Relaxed crystal structures

VNiSi (P-62m), no spin, relaxed in r2SCAN:
{"group": "P-62m", "cell": {"a": 5.926, "c": 3.537}, "sites": [["V", "3g", 0.5819, 0, 0.5], ["Ni", "3f", 0.2493, 0, 0], ["Si", "2c", "1/3", "2/3", 0], ["Si", "1b", 0, 0, 0.5]]}

VNiSi (P4/nmm), relaxed in r2SCAN:
{"group": "P4/nmm", "origin": 2, "cell": {"a": 3.439, "c": 6.271}, "sites": [["Ni", "2a", 0.75, 0.25, 0], ["V", "2c", 0.25, 0.25, 0.6367], ["Si", "2c", 0.25, 0.25, 0.238]]}
